Relaxed structures: LiLaCdP2

In LiLaCdP2 at 5 GPa, every P atom was replaced by As or Sb. Each began in the structure of LiLaCdP2, and the atoms and the lattice relaxed at 5 GPa within its symmetry.

LiLaCdAs2 (Pmmm), at 5 GPa, relaxed in PBEsol (VASP):
{"group": "Pmmm", "cell": {"a": 3.952, "b": 4.108, "c": 6.07}, "sites": [["As", "2r", 0, 0.5, 0.2889], ["Cd", "1a", 0, 0, 0], ["La", "1d", 0.5, 0, 0.5], ["Li", "1f", 0.5, 0.5, 0]]}

LiLaCdSb2 (Pmmm), at 5 GPa, relaxed in PBEsol (VASP):
{"group": "Pmmm", "cell": {"a": 4.105, "b": 4.241, "c": 6.689}, "sites": [["Cd", "1a", 0, 0, 0], ["La", "1d", 0.5, 0, 0.5], ["Li", "1f", 0.5, 0.5, 0], ["Sb", "2r", 0, 0.5, 0.2815]]}
